Relaxed structures from a DFT study of these cases:
- an O vacancy with added NH near the interface of amorphous SiO2 on amorphous InGaZnO4 (model 2)
- an O vacancy near the interface of amorphous SiO2 on amorphous InGaZnO4 (model 2)

They can include metastable forms and reference structures, such as a clean host or a free molecule. Learned potentials proposed many of the starting structures, and made any amorphous part.

A periodic cell (Ga20HIn20NO149Si35Zn20, charge +1, net moment 1 μB), relaxed in r2SCAN:
246
Lattice="11 0 0 0 11 0 0 0 26.7144" pbc="T T T"
In 10.993 9.03 0.044
In 8.402 5.837 0.106
O 3.476 9.073 0.073
Zn 9.036 1.167 0.239
O 7.002 1.48 0.185
Zn 10.728 3.534 0.611
O 7.238 3.987 0.569
O 6.646 6.928 0.721
O 6.775 9.499 0.902
Zn 5.892 0.198 0.971
O 9.747 10.54 0.987
Ga 2.54 10.509 1.093
Zn 2.67 7.562 1.207
O 9.719 7.792 1.259
Zn 2.368 2.536 1.719
O 3.943 6.245 1.712
O 4.231 0.017 1.788
O 9.566 2.414 1.813
O 1.465 9.152 1.819
O 1.039 4.062 2.009
O 9.088 5.336 2.095
O 1.634 0.835 2.16
In 8.478 9.225 2.236
Zn 10.576 0.706 2.443
Zn 10.705 6.581 2.356
In 7.897 3.436 2.579
In 5.713 6.662 2.597
O 3.524 3.302 2.996
O 1.477 6.82 2.969
In 2.826 5.227 3.188
O 6.617 1.989 3.369
O 7.469 7.637 3.439
Ga 4.576 10.237 3.454
O 8.953 10.791 3.535
O 6.754 5.065 3.641
Ga 1.679 8.57 3.643
O 3.577 8.718 3.73
In 0.055 3.568 3.764
Ga 8.496 5.986 3.828
O 6.373 10.17 3.778
Zn 4.827 2.367 4.02
Zn 1.938 0.808 4.258
O 0.177 1.607 4.263
Ga 7.382 0.646 4.414
O 9.154 4.066 4.39
O 10.056 6.76 4.431
O 3.877 0.594 4.498
O 4.431 6.218 4.462
O 0.959 9.981 4.638
Zn 10.102 0.058 5.145
O 1.542 4.613 5.075
Zn 6.907 8.666 5.113
Ga 5.751 5.114 5.326
Ga 3.75 7.663 5.516
O 8.644 1.321 5.641
O 4.597 3.604 5.618
O 1.843 7.746 5.578
O 5.051 8.969 6.006
Ga 2.778 3.585 6.114
In 0.285 6.321 6.073
O 6.677 6.731 6.11
O 8.322 9.572 6.107
O 6.189 0.943 6.244
O 2.379 1.767 6.291
In 9.03 3.225 6.377
O 7.067 4.224 6.41
In 4.327 0.026 6.513
Ga 1.13 9.462 6.48
O 10.992 10.94 6.937
O 9.585 5.301 7.074
Zn 6.147 2.678 7.222
O 4.022 6.632 7.154
Zn 7.875 0.393 7.282
Ga 7.787 5.815 7.286
O 2.722 9.845 7.304
Ga 0.881 1.472 7.395
O 10.877 3 7.38
Zn 5.634 7.727 7.516
O 10.916 8.303 7.454
Ga 9.117 8.861 7.56
O 2.804 4.054 7.887
O 8.07 2.278 8.144
O 1.067 6.078 8.197
O 8.287 7.414 8.334
Ga 2.945 5.864 8.41
O 4.469 0.561 8.599
Zn 10.894 4.538 8.551
Zn 3.361 2.394 8.794
O 8.455 10.155 8.787
O 5.399 3.05 8.963
O 7.171 5.336 9.021
O 1.652 1.408 9.067
O 5.487 8.707 9.089
Ga 0.679 7.783 9.241
In 3.595 9.65 9.197
O 2.619 7.661 9.619
Ga 8.657 2.714 9.815
Ga 5.679 4.637 9.832
Ga 8.705 6.239 9.834
O 0.567 9.547 10.025
Zn 9.962 10.641 9.963
O 9.524 4.434 10.115
O 3.908 5.42 10.058
O 10.041 1.571 10.243
O 10.364 7.054 10.299
In 7.132 9.066 10.258
In 5.343 1.323 10.404
Ga 0.821 2.037 10.548
O 3.612 2.452 10.804
O 7.402 2.171 11.101
O 1.186 3.791 11.062
O 3.524 10.501 11.088
O 7.884 7.245 11.181
Ga 3.551 7.073 11.256
Ga 3.05 4.065 11.427
O 6.187 10.646 11.378
O 8.857 9.839 11.516
N 6.125 4.806 11.643
In 1.586 10.072 11.774
Zn 10.695 4.81 11.853
O 5.17 7.826 11.914
O 0.974 1.057 12.095
In 9.659 8.022 12.28
In 7.833 0.497 12.397
O 2.778 5.683 12.389
O 2.599 8.255 12.391
Zn 6.791 3.419 12.765
In 6.673 6.516 12.806
In 4.422 9.636 12.803
O 10.684 6.353 12.948
O 4.208 3.661 13.066
H 4.09 2.741 13.338
Zn 1.375 7.056 13.337
O 0.278 9.166 13.412
O 6.413 1.726 13.562
O 10.215 3.579 13.58
O 7.942 4.843 13.693
O 9.31 0.782 13.832
In 0.442 1.954 13.827
O 8.114 7.73 13.846
O 2.519 10.484 13.86
In 3.524 5.173 14.311
O 5.598 10.41 14.294
O 5.291 6.367 14.478
Si 9.09 4.184 14.623
Si 1.222 9.877 14.561
O 2.044 2.983 14.701
Si 5.719 0.923 14.812
Si 9.625 0.017 15.22
O 0.298 0.129 15.166
O 4.274 1.606 15.166
O 2.185 6.517 15.174
O 8.282 3.025 15.435
Si 8.171 8.177 15.399
O 8.958 9.586 15.374
Si 3.136 2.544 15.799
O 9.845 5.002 15.824
Si 5.326 7.296 15.827
O 4.034 8.274 15.807
O 1.456 8.925 15.836
O 6.64 8.193 15.947
O 6.652 1.102 16.138
O 3.911 4.015 16.158
Si 2.526 7.77 16.174
O 9.251 0.867 16.52
Si 8.009 1.895 16.546
O 8.956 7.286 16.474
O 5.126 6.218 17.029
O 2.471 1.969 17.116
Si 9.388 5.877 17.117
Si 4.668 4.737 17.462
O 2.478 7.461 17.739
O 5.917 3.854 17.895
O 8.168 5.155 17.909
O 8.035 2.492 18.038
O 10.531 6.171 18.219
O 0.482 0.744 18.324
Si 1.763 1.739 18.542
Si 7.405 3.883 18.551
O 3.61 4.767 18.652
O 1.265 3.134 19.185
Si 2.528 7.859 19.31
O 9.825 9.695 19.312
O 2.867 1.022 19.488
Si 10.746 0.023 19.582
O 2.985 9.382 19.553
Si 10.812 6.505 19.791
O 1.077 7.501 19.899
O 3.589 6.943 20.09
O 7.389 3.908 20.157
Si 3.747 5.349 20.173
O 9.812 1.093 20.373
Si 2.564 10.704 20.393
O 0.076 5.077 20.531
O 9.632 7.362 20.512
Si 1.185 3.89 20.624
O 0.968 10.626 20.585
Si 9.248 8.931 20.67
O 5.203 5.129 20.755
O 2.598 4.593 21.003
O 7.657 9.007 21.009
Si 6.476 4.41 21.407
O 0.93 2.74 21.731
Si 9.331 0.552 21.832
O 3.26 10.872 21.82
O 7.712 0.502 21.921
O 9.806 9.949 21.866
Si 7.168 9.982 22.241
O 5.904 3.163 22.263
O 7.27 5.466 22.302
O 5.575 9.858 22.284
O 9.987 1.48 22.973
Si 4.36 10.661 22.974
Si 0.422 2.22 23.171
O 9.581 4.988 23.401
O 8.776 7.402 23.375
O 4.954 1.052 23.54
Si 8.222 5.878 23.543
Si 5.349 2.608 23.659
O 7.775 9.715 23.728
O 1.356 1.195 24.031
O 3.978 3.347 24.187
O 0.452 3.475 24.171
O 3.725 9.838 24.204
O 0.922 5.993 24.276
Si 8.827 8.665 24.39
Si 10.753 4.882 24.483
O 6.498 2.867 24.783
O 3.221 7.303 24.799
O 10.267 9.177 24.835
O 7.538 5.645 24.957
Si 3.95 8.671 25.299
Si 2.043 6.351 25.387
O 5.552 8.423 25.412
Si 1.192 1.264 25.657
Si 3.468 3.509 25.713
O 8.122 8.185 25.8
O 2.735 4.934 25.912
O 10.216 4.9 26.036
O 10.782 1.854 26.195
O 2.39 2.338 26.245
O 1.495 10.804 26.273
Si 6.381 2.94 26.401
Si 6.685 8.278 26.532
O 1.297 7.139 26.589
O 4.763 3.179 26.681

A periodic cell (Ga20HIn20NO149Si35Zn20, charge +1, net moment 1 μB), relaxed in r2SCAN:
246
Lattice="11 0 0 0 11 0 0 0 26.7144" pbc="T T T"
In 10.983 9.035 0.046
In 8.41 5.785 0.081
Zn 9.024 1.163 0.228
O 6.988 1.455 0.162
O 3.522 9.041 0.157
O 7.248 3.956 0.54
Zn 10.736 3.513 0.598
O 6.719 6.903 0.737
Zn 5.883 0.162 0.941
O 6.785 9.477 0.897
O 9.735 10.546 0.987
Ga 2.538 10.511 1.092
Zn 2.65 7.555 1.227
O 9.725 7.808 1.279
Zn 2.362 2.544 1.701
O 3.949 6.236 1.674
O 4.221 0.058 1.773
O 9.555 2.415 1.798
O 1.429 9.172 1.805
O 1.032 4.078 1.998
O 1.616 0.847 2.144
O 9.088 5.33 2.089
Zn 10.708 6.563 2.332
In 8.482 9.23 2.25
Zn 10.562 0.72 2.434
In 7.897 3.442 2.576
In 5.716 6.661 2.567
O 1.478 6.833 2.95
O 3.509 3.314 2.98
In 2.829 5.239 3.165
O 6.604 2.013 3.361
O 7.458 7.65 3.447
Ga 4.555 10.272 3.438
O 8.934 10.813 3.536
O 6.751 5.076 3.627
Ga 1.612 8.597 3.624
O 3.519 8.769 3.702
In 0.051 3.602 3.758
Ga 8.488 5.997 3.814
O 6.35 10.191 3.753
Zn 4.82 2.4 4.001
Zn 1.913 0.825 4.221
O 0.169 1.643 4.26
Ga 7.361 0.664 4.402
O 9.152 4.077 4.398
O 4.433 6.263 4.393
O 10.05 6.765 4.418
O 3.843 0.637 4.464
O 0.901 10.019 4.608
Zn 10.087 0.113 5.141
O 1.532 4.634 5.078
Zn 6.866 8.689 5.102
Ga 5.728 5.16 5.304
Ga 3.709 7.726 5.422
O 1.779 7.793 5.545
O 8.614 1.341 5.64
O 4.577 3.648 5.604
O 5.008 9.024 5.973
Ga 2.765 3.615 6.124
In 0.251 6.331 6.074
O 6.635 6.75 6.121
O 8.269 9.584 6.116
O 6.151 0.968 6.209
O 2.393 1.795 6.321
In 9.028 3.236 6.391
O 7.058 4.244 6.37
Ga 1.07 9.484 6.449
In 4.272 0.098 6.481
O 10.969 10.973 6.933
O 3.955 6.667 6.989
O 9.567 5.304 7.105
Zn 6.115 2.712 7.155
Zn 7.825 0.385 7.267
Ga 7.755 5.812 7.278
O 2.662 9.928 7.253
Ga 0.897 1.47 7.418
O 10.861 2.983 7.435
Zn 5.534 7.753 7.478
O 10.848 8.336 7.452
Ga 9.028 8.85 7.578
O 2.772 4.107 7.896
O 8.012 2.262 8.128
O 1.045 6.109 8.165
Ga 2.936 5.95 8.302
O 8.204 7.397 8.355
O 4.444 0.612 8.586
Zn 10.967 4.521 8.597
O 8.32 10.121 8.799
Zn 3.332 2.488 8.861
O 5.355 3.095 8.893
O 7.222 5.215 9.016
O 1.675 1.417 9.107
O 5.356 8.666 9.094
In 3.522 9.749 9.139
Ga 0.623 7.816 9.208
O 2.537 7.79 9.509
O 4.168 5.826 9.726
Ga 8.626 2.692 9.783
Ga 5.638 4.678 9.778
Ga 8.704 6.16 9.798
Zn 9.776 10.567 10.025
O 9.513 4.37 10.14
O 0.418 9.542 10.088
O 9.961 1.489 10.196
O 10.318 7.035 10.243
In 5.431 1.392 10.303
In 6.997 8.943 10.295
Ga 0.69 1.955 10.536
O 3.795 2.584 10.875
O 1.081 3.776 10.882
Ga 3.717 7.193 10.999
O 7.385 2.142 11.089
O 3.423 10.459 11.074
O 7.851 7.083 11.178
O 6.068 10.65 11.287
O 8.689 9.712 11.54
Ga 2.744 3.734 11.711
N 5.954 4.749 11.67
In 1.526 10.05 11.76
Zn 10.581 4.659 11.896
O 5.297 7.912 11.867
H 4.564 5.253 12.006
O 0.967 1.091 12.134
O 3.569 5.448 12.196
In 9.634 7.923 12.211
O 2.65 8.063 12.283
In 7.605 0.376 12.465
Zn 6.906 3.398 12.656
In 6.689 6.466 12.838
In 4.396 9.659 12.76
O 10.755 6.278 12.859
Zn 1.327 7.149 13.337
O 0.31 9.015 13.377
O 6.236 1.852 13.513
O 2.413 3.549 13.487
O 10.279 3.47 13.598
O 8.046 4.773 13.557
O 9.026 0.71 13.824
O 8.168 7.625 13.843
O 2.483 10.389 13.798
In 0.849 2.112 13.926
O 5.641 10.492 14.172
In 3.416 5.097 14.387
O 5.248 6.246 14.449
Si 1.162 9.851 14.531
Si 9.14 4.12 14.589
Si 5.64 1.001 14.769
O 0.192 0.082 14.991
O 2.138 6.551 15.128
Si 9.539 10.997 15.147
O 4.171 1.552 15.207
O 8.264 3.045 15.433
Si 8.178 8.127 15.385
O 8.975 9.518 15.374
O 1.646 2.436 15.74
O 4.03 8.252 15.685
O 9.851 5.015 15.761
Si 5.301 7.245 15.761
O 6.611 8.149 15.828
O 1.444 8.953 15.835
O 6.61 1.139 16.072
Si 2.526 7.799 16.132
Si 3.168 2.382 16.153
O 3.872 3.971 16.189
O 9.221 0.833 16.48
Si 7.99 1.875 16.508
O 8.889 7.241 16.508
O 5.093 6.209 16.988
Si 9.4 5.835 17.096
Si 4.651 4.733 17.472
O 3.181 1.907 17.678
O 2.549 7.498 17.694
O 5.915 3.872 17.892
O 8.218 5.079 17.9
O 7.991 2.434 18.017
O 10.56 6.156 18.173
O 0.755 0.754 18.415
Si 7.407 3.838 18.54
O 3.616 4.827 18.674
Si 2.023 1.744 18.798
O 1.405 3.167 19.252
Si 2.566 7.903 19.268
O 9.873 9.749 19.262
O 2.991 9.437 19.512
Si 10.853 0.032 19.575
Si 10.842 6.527 19.739
O 1.111 7.517 19.822
O 2.896 1.067 19.983
O 7.393 3.877 20.145
O 3.633 7.018 20.074
Si 3.784 5.425 20.186
O 9.914 1.118 20.348
O 9.663 7.402 20.443
O 0.117 5.117 20.509
Si 9.276 8.971 20.609
Si 2.553 10.602 20.565
Si 1.249 3.959 20.661
O 5.256 5.203 20.725
O 0.955 10.505 20.652
O 7.682 9.04 20.958
O 2.643 4.699 21.055
Si 6.501 4.439 21.384
Si 9.378 0.578 21.792
O 0.969 2.823 21.773
O 9.806 9.964 21.837
O 7.756 0.532 21.881
O 3.175 10.501 22.02
Si 7.222 10.008 22.213
O 5.887 3.228 22.254
O 7.328 5.483 22.261
O 5.631 9.873 22.308
O 10.021 1.5 22.947
Si 4.402 10.613 23.041
Si 0.447 2.245 23.181
O 4.894 1.099 23.415
O 9.611 4.987 23.395
O 8.815 7.409 23.362
Si 8.256 5.886 23.52
Si 5.321 2.631 23.625
O 7.822 9.732 23.703
O 1.375 1.205 24.027
O 3.964 3.37 24.183
O 0.466 3.474 24.215
O 0.934 6.004 24.273
Si 8.863 8.675 24.373
O 3.894 9.919 24.398
Si 10.773 4.89 24.488
O 6.473 2.835 24.76
O 3.203 7.351 24.807
O 10.3 9.19 24.826
O 7.554 5.643 24.925
Si 2.044 6.372 25.391
Si 3.996 8.652 25.38
O 5.575 8.303 25.451
Si 1.207 1.262 25.652
Si 3.466 3.527 25.712
O 8.161 8.191 25.785
O 2.745 4.957 25.913
O 10.233 4.904 26.041
O 10.79 1.831 26.198
O 2.387 2.357 26.247
O 1.53 10.8 26.258
Si 6.373 2.917 26.379
Si 6.737 8.246 26.538
O 1.286 7.144 26.595
O 4.763 3.185 26.672

A periodic cell (Ga20HIn20NO149Si35Zn20, charge +1, net moment 1 μB), relaxed in r2SCAN:
246
Lattice="11 0 0 0 11 0 0 0 26.7144" pbc="T T T"
In 8.381 5.761 0.102
O 3.499 9.041 0.137
In 10.952 9 0.061
Zn 8.989 1.124 0.218
O 6.953 1.431 0.155
Zn 10.69 3.479 0.605
O 7.218 3.928 0.553
O 6.702 6.895 0.75
Zn 5.847 0.145 0.95
O 6.746 9.459 0.913
O 9.694 10.511 0.999
Ga 2.508 10.49 1.073
Zn 2.64 7.547 1.224
O 9.693 7.771 1.298
Zn 2.314 2.532 1.671
O 3.932 6.226 1.684
O 4.18 0.043 1.784
O 9.518 2.372 1.809
O 1.41 9.152 1.807
O 0.984 4.057 2.003
O 1.564 0.827 2.119
O 9.051 5.289 2.112
Zn 10.676 6.509 2.336
In 8.441 9.193 2.264
Zn 10.513 0.689 2.433
In 7.861 3.397 2.59
In 5.699 6.629 2.582
O 1.448 6.8 2.934
O 3.467 3.285 2.953
In 2.804 5.216 3.162
O 6.567 1.97 3.388
Ga 4.516 10.236 3.436
O 7.433 7.602 3.481
O 6.724 5.036 3.65
Ga 1.565 8.551 3.628
O 8.899 10.772 3.562
O 3.469 8.745 3.727
O 6.31 10.137 3.741
In 0.03 3.576 3.774
Ga 8.463 5.945 3.846
Zn 4.764 2.366 3.981
Zn 1.881 0.737 4.134
O 0.189 1.623 4.301
Ga 7.318 0.609 4.431
O 9.126 4.024 4.418
O 4.4 6.234 4.409
O 10.026 6.704 4.443
O 3.782 0.595 4.485
O 0.848 9.977 4.605
Zn 10.079 0.099 5.139
O 1.498 4.622 5.082
Zn 6.829 8.634 5.118
Ga 5.703 5.124 5.321
Ga 3.653 7.682 5.439
O 1.715 7.75 5.545
O 4.539 3.629 5.564
O 8.6 1.296 5.662
O 4.992 8.947 5.971
Ga 2.748 3.676 6.136
In 0.178 6.304 6.132
O 6.159 0.813 6.16
O 6.582 6.653 6.21
O 8.218 9.477 6.171
In 9.028 3.196 6.417
O 7.022 4.163 6.393
O 2.469 1.842 6.508
Ga 1.012 9.435 6.457
In 4.265 10.958 6.465
O 10.959 10.958 6.935
Zn 6.16 2.55 7.028
O 3.886 6.676 7.023
O 9.477 5.254 7.178
Zn 7.866 0.298 7.295
O 2.617 9.838 7.252
Ga 0.862 1.45 7.438
O 10.869 2.986 7.445
Ga 7.638 5.672 7.414
Zn 5.491 7.707 7.525
O 10.772 8.291 7.465
Ga 8.932 8.708 7.642
O 2.797 4.168 7.914
O 8.009 2.202 8.133
O 0.979 6.099 8.199
Ga 2.879 6.004 8.369
O 4.393 0.473 8.538
Zn 3.298 2.305 8.467
O 8.069 7.27 8.46
O 5.239 2.853 8.659
Zn 10.938 4.501 8.663
O 8.308 10.029 8.833
O 1.655 1.441 9.142
O 5.315 8.65 9.128
O 7.051 5.032 9.202
Ga 0.567 7.815 9.247
In 3.452 9.679 9.175
O 2.501 7.727 9.539
Ga 5.333 4.402 9.601
Ga 8.524 2.716 9.805
O 4.199 5.822 9.757
Ga 8.627 6.103 9.915
O 0.471 9.592 10.034
Zn 9.76 10.542 10.042
O 9.88 1.498 10.218
O 9.48 4.376 10.175
In 5.168 1.315 10.347
O 10.225 7.1 10.267
In 6.947 8.877 10.378
Ga 0.609 2.023 10.518
O 1.061 3.834 10.79
O 4.25 3.24 10.873
O 3.493 10.745 11.029
O 7.266 2.312 11.127
Ga 3.74 7.165 11.082
O 7.83 7.021 11.305
O 6.083 10.682 11.272
Ga 2.728 4.033 11.601
O 8.66 9.699 11.558
In 1.555 10.183 11.72
Zn 10.622 4.726 11.934
O 5.344 7.918 11.875
O 0.961 1.175 12.091
H 5.082 3.91 12.205
O 2.994 5.801 12.172
O 2.75 8.38 12.2
In 9.664 7.958 12.31
In 7.597 0.413 12.441
Zn 7.156 3.405 12.829
In 4.39 9.729 12.752
N 5.482 4.617 12.851
O 10.867 6.357 12.857
In 6.705 6.503 12.982
Zn 1.577 7.084 13.186
O 2.635 3.501 13.344
O 0.336 9.13 13.273
O 6.225 1.895 13.493
O 8.246 4.852 13.489
O 10.424 3.52 13.632
O 9.005 0.766 13.8
O 2.491 10.537 13.782
In 1.062 2.179 13.887
O 8.188 7.7 13.95
In 3.747 5.135 14.182
O 5.649 10.556 14.161
Si 1.176 9.907 14.468
Si 9.287 4.191 14.601
O 5.338 6.627 14.553
Si 5.654 1.06 14.78
O 0.237 0.165 14.946
O 2.413 6.622 15.007
Si 9.595 0.094 15.118
O 4.212 1.631 15.248
O 8.298 3.15 15.377
O 9.082 9.606 15.409
Si 8.232 8.248 15.481
O 1.719 2.612 15.722
O 1.447 8.947 15.726
O 9.928 5.09 15.794
Si 5.363 7.51 15.914
O 4.072 8.487 15.889
O 6.674 1.214 16.04
O 6.702 8.384 16.024
O 3.973 4.102 16.146
Si 2.577 7.847 16.085
Si 3.234 2.541 16.157
O 9.292 0.963 16.434
Si 8.041 1.974 16.47
O 8.956 7.318 16.562
Si 9.469 5.91 17.131
O 5.156 6.372 17.063
Si 4.707 4.868 17.446
O 2.453 7.507 17.648
O 3.209 2.05 17.68
O 5.974 3.996 17.853
O 8.294 5.154 17.942
O 8.029 2.525 17.98
O 10.636 6.207 18.201
O 0.782 0.835 18.395
Si 7.442 3.918 18.533
O 3.659 4.873 18.647
Si 2.053 1.825 18.786
Si 2.571 7.942 19.209
O 9.902 9.811 19.239
O 1.415 3.226 19.276
O 2.984 9.486 19.434
Si 10.878 0.101 19.547
Si 10.885 6.578 19.769
O 2.931 1.111 19.949
O 1.159 7.557 19.873
O 3.682 7.084 19.991
O 7.388 3.903 20.141
Si 3.811 5.491 20.148
O 9.926 1.174 20.328
O 9.695 7.462 20.442
Si 2.575 10.64 20.51
O 0.125 5.169 20.553
Si 9.308 9.03 20.585
O 0.977 10.573 20.626
Si 1.275 4.024 20.679
O 5.267 5.258 20.729
O 7.712 9.088 20.935
O 2.665 4.789 21.034
Si 6.489 4.457 21.379
Si 9.393 0.627 21.77
O 1.021 2.892 21.805
O 9.831 10.019 21.818
O 7.771 0.568 21.88
O 3.205 10.504 21.963
O 5.859 3.246 22.243
Si 7.248 10.037 22.199
O 7.319 5.479 22.28
O 5.658 9.887 22.299
O 10.032 1.554 22.922
Si 4.408 10.61 23.01
Si 0.462 2.277 23.179
O 4.883 1.099 23.406
O 9.586 4.967 23.427
O 8.803 7.399 23.382
Si 8.239 5.88 23.54
Si 5.301 2.634 23.612
O 7.845 9.745 23.689
O 1.365 1.21 24.023
O 3.938 3.36 24.179
O 0.462 3.474 24.254
O 0.903 6.004 24.288
Si 8.852 8.674 24.378
O 3.887 9.9 24.358
Si 10.752 4.883 24.513
O 6.449 2.836 24.756
O 3.181 7.342 24.802
O 10.292 9.174 24.84
O 7.532 5.646 24.947
Si 2.026 6.365 25.393
Si 3.977 8.647 25.359
O 5.553 8.288 25.453
Si 1.176 1.25 25.644
Si 3.44 3.515 25.706
O 8.137 8.211 25.792
O 2.727 4.949 25.914
O 10.212 4.895 26.068
O 10.755 1.803 26.2
O 2.353 2.349 26.25
O 1.502 10.788 26.246
Si 6.344 2.898 26.375
Si 6.713 8.236 26.542
O 1.273 7.132 26.604
O 4.734 3.165 26.669

A periodic cell (Ga20HIn20NO149Si35Zn20, charge +2), relaxed in r2SCAN:
246
Lattice="11 0 0 0 11 0 0 0 26.7144" pbc="T T T"
In 8.39 5.787 0.082
In 10.959 9.047 0.05
O 3.519 9.06 0.147
Zn 8.999 1.185 0.227
O 6.968 1.471 0.176
Zn 10.726 3.529 0.598
O 7.231 3.965 0.555
O 6.708 6.911 0.74
Zn 5.852 0.162 0.91
O 6.755 9.481 0.907
O 9.701 10.566 0.992
Ga 2.526 10.514 1.067
Zn 2.641 7.571 1.214
O 9.713 7.839 1.303
Zn 2.346 2.559 1.689
O 3.933 6.252 1.677
O 4.195 0.086 1.769
O 9.561 2.439 1.839
O 1.432 9.181 1.807
O 1.019 4.093 2.002
O 1.573 0.857 2.108
O 9.073 5.348 2.102
Zn 10.691 6.577 2.33
In 8.46 9.258 2.259
Zn 10.529 0.726 2.429
In 7.883 3.465 2.592
In 5.703 6.678 2.564
O 3.463 3.309 3.011
O 1.458 6.838 2.958
In 2.805 5.247 3.149
O 6.591 2.05 3.398
O 7.438 7.676 3.448
Ga 4.545 10.299 3.425
O 6.741 5.101 3.636
Ga 1.604 8.593 3.621
O 8.922 10.846 3.561
In 0.022 3.591 3.746
O 3.512 8.796 3.726
Ga 8.473 6.025 3.824
O 6.333 10.224 3.771
Zn 4.801 2.423 4.013
Zn 1.903 0.762 4.099
O 0.231 1.659 4.329
Ga 7.349 0.703 4.439
O 9.15 4.104 4.429
O 4.416 6.278 4.392
O 10.021 6.811 4.435
O 3.798 0.649 4.471
O 0.882 10.012 4.599
Zn 10.09 0.154 5.147
O 1.495 4.648 5.084
Zn 6.863 8.71 5.094
Ga 5.719 5.189 5.305
Ga 3.706 7.736 5.423
O 4.554 3.689 5.613
O 1.77 7.796 5.564
O 8.63 1.382 5.677
O 5.01 9.026 6.002
Ga 2.756 3.696 6.11
In 0.189 6.34 6.086
O 6.644 6.779 6.118
O 6.154 0.973 6.182
O 8.232 9.597 6.155
In 9.037 3.29 6.445
O 7.019 4.254 6.384
Ga 1.067 9.468 6.437
In 4.29 0.056 6.453
O 2.551 1.869 6.554
O 10.983 10.967 6.932
O 4.004 6.684 6.988
Zn 6.108 2.702 7.145
O 9.506 5.34 7.157
Zn 7.831 0.409 7.282
Ga 7.702 5.817 7.298
O 2.641 9.938 7.275
Ga 0.914 1.437 7.409
O 10.909 2.972 7.413
Zn 5.568 7.778 7.503
O 10.808 8.372 7.481
Ga 8.984 8.841 7.606
O 2.676 4.209 7.912
O 7.961 2.304 8.148
O 1.078 6.207 8.107
Ga 2.97 6.09 8.329
O 8.116 7.424 8.446
Zn 3.336 2.349 8.528
Zn 0.639 4.348 8.509
O 4.533 0.504 8.551
O 5.162 3.006 8.835
O 8.324 10.137 8.824
O 7.083 5.226 9.026
O 1.715 1.411 9.13
In 3.55 9.71 9.143
Ga 0.606 7.812 9.187
O 5.337 8.573 9.195
O 2.528 7.798 9.533
Ga 5.512 4.574 9.705
Ga 8.54 2.653 9.834
O 4.178 5.849 9.759
Ga 8.66 6.053 9.805
Zn 9.783 10.588 10.045
O 9.96 1.506 10.105
O 10.287 6.977 10.172
In 7.074 8.855 10.279
O 0.355 9.442 10.278
In 5.29 1.254 10.381
O 0.938 3.891 10.447
Ga 0.666 2.053 10.476
O 9.098 4.323 10.505
O 3.54 10.752 11.003
O 7.321 2.024 11.105
Ga 3.8 7.176 11.073
O 7.926 6.99 11.26
O 6.112 10.513 11.34
O 4.421 2.807 11.504
O 8.724 9.657 11.542
N 5.299 3.987 11.569
In 1.64 10.235 11.712
H 4.647 4.689 11.921
Ga 1.574 4.807 11.87
O 5.415 7.787 11.97
In 9.883 7.944 12.048
O 0.868 1.17 12.059
Zn 9.833 4.633 12.225
O 2.841 8.425 12.184
O 3.048 5.857 12.258
In 7.649 0.333 12.46
O 0.228 6.016 12.517
Zn 6.789 3.308 12.645
In 4.501 9.708 12.688
In 6.87 6.59 12.992
O 2.061 3.699 13.25
Zn 1.644 7.248 13.279
O 0.417 8.895 13.386
O 8.021 4.693 13.514
O 6.37 1.739 13.624
O 2.414 10.578 13.74
O 9.094 0.674 13.794
O 10.149 3.378 13.759
O 8.7 7.408 13.826
In 0.849 2.073 13.889
O 5.615 10.403 14.245
In 3.344 4.936 14.264
O 5.255 5.968 14.306
Si 1.208 9.849 14.503
Si 9.004 4.025 14.727
Si 5.67 0.908 14.83
O 0.186 0.007 15.023
O 2.211 6.52 15.092
Si 9.541 10.973 15.144
O 4.211 1.528 15.203
O 6.728 7.848 15.295
Si 8.367 8.015 15.302
O 8.922 9.507 15.357
O 8.056 3.032 15.546
O 1.728 2.499 15.628
Si 5.372 7.033 15.573
O 4.174 8.112 15.561
O 9.7 5.013 15.807
O 1.646 8.972 15.774
Si 3.212 2.365 16.14
O 3.919 3.943 16.142
Si 2.659 7.76 16.077
O 6.584 0.993 16.183
O 9.221 0.842 16.454
Si 7.928 1.793 16.597
O 8.842 7.255 16.622
O 5.287 6.106 16.884
Si 9.327 5.817 17.187
Si 4.711 4.69 17.429
O 2.71 7.517 17.644
O 3.158 1.901 17.659
O 5.901 3.767 17.934
O 8.163 5.034 17.975
O 7.992 2.357 18.098
O 10.529 6.103 18.21
O 0.746 0.77 18.401
Si 7.387 3.762 18.609
O 3.652 4.898 18.596
Si 2.012 1.753 18.797
O 1.411 3.184 19.244
Si 2.626 7.923 19.221
O 9.861 9.765 19.259
O 3.037 9.456 19.48
Si 10.858 0.035 19.567
Si 10.882 6.544 19.748
O 1.141 7.544 19.695
O 2.89 1.079 19.976
Si 3.829 5.44 20.134
O 3.646 7.032 20.076
O 7.401 3.801 20.209
O 9.943 1.134 20.348
O 0.198 5.162 20.545
O 9.722 7.426 20.468
Si 2.569 10.602 20.543
O 5.314 5.219 20.638
Si 9.296 8.988 20.621
O 0.972 10.477 20.613
Si 1.3 3.971 20.663
O 2.725 4.672 21.01
O 7.702 9.043 20.971
Si 6.494 4.442 21.398
Si 9.392 0.599 21.789
O 1.008 2.848 21.783
O 9.827 9.989 21.84
O 7.769 0.545 21.871
O 3.179 10.502 22.003
Si 7.231 10.024 22.212
O 5.82 3.275 22.275
O 7.316 5.496 22.264
O 5.639 9.896 22.3
O 10.029 1.534 22.936
Si 4.4 10.622 23.03
Si 0.455 2.271 23.18
O 4.875 1.113 23.414
O 9.593 4.995 23.403
O 8.802 7.421 23.372
Si 8.241 5.899 23.527
Si 5.281 2.647 23.64
O 7.824 9.752 23.706
O 1.368 1.224 24.036
O 3.92 3.372 24.203
O 0.46 3.492 24.224
O 0.914 6.022 24.279
Si 8.854 8.69 24.379
O 3.892 9.922 24.384
Si 10.757 4.904 24.492
O 6.435 2.851 24.774
O 3.189 7.356 24.814
O 10.291 9.203 24.831
O 7.534 5.655 24.93
Si 2.023 6.386 25.397
O 5.567 8.306 25.449
Si 3.99 8.659 25.369
Si 1.18 1.274 25.656
Si 3.436 3.541 25.731
O 8.153 8.21 25.795
O 2.714 4.97 25.933
O 10.218 4.918 26.047
O 10.763 1.844 26.207
O 2.358 2.367 26.27
O 1.5 10.807 26.252
Si 6.345 2.933 26.392
Si 6.725 8.253 26.539
O 1.267 7.162 26.601
O 4.735 3.202 26.694
